Relaxed structures from a DFT study of gaseous GeMe3(OH); name: hydroxytrimethylgermane

They can include metastable forms and fragments. An ion may have rearranged or come apart. Learned potentials proposed many of the starting structures.

The neutral form of GeMe3(OH) (3 C, 1 Ge, 10 H and 1 O atoms, singlet), relaxed in ωB97X-D3(BJ):
15
pbc="F F F"
Ge -0.039 -0.26 -0.007
C 0.228 -0.198 1.912
H -0.665 -0.574 2.431
H 1.086 -0.825 2.196
H 0.421 0.833 2.247
C 1.543 0.305 -0.994
H 1.772 1.362 -0.783
H 1.387 0.199 -2.078
H 2.413 -0.304 -0.705
C -1.599 0.761 -0.571
H -2.499 0.406 -0.045
H -1.463 1.83 -0.347
H -1.765 0.656 -1.654
O -0.335 -2.003 -0.335
H -0.485 -2.187 -1.267

The cation of GeMe3(OH) (3 C, 1 Ge, 10 H and 1 O atoms, charge +1, doublet), relaxed in ωB97X-D3(BJ):
15
pbc="F F F"
Ge 0.209 -0.413 0.061
C 0.153 -0.188 1.959
H -0.772 -0.626 2.358
H 1.015 -0.733 2.379
H 0.23 0.873 2.235
C 1.518 0.31 -1.14
H 1.676 1.378 -0.936
H 1.213 0.17 -2.187
H 2.464 -0.229 -0.968
C -1.624 0.852 -0.503
H -2.382 0.321 0.085
H -1.257 1.814 -0.123
H -1.629 0.701 -1.588
O -0.483 -1.948 -0.369
H -0.33 -2.283 -1.264
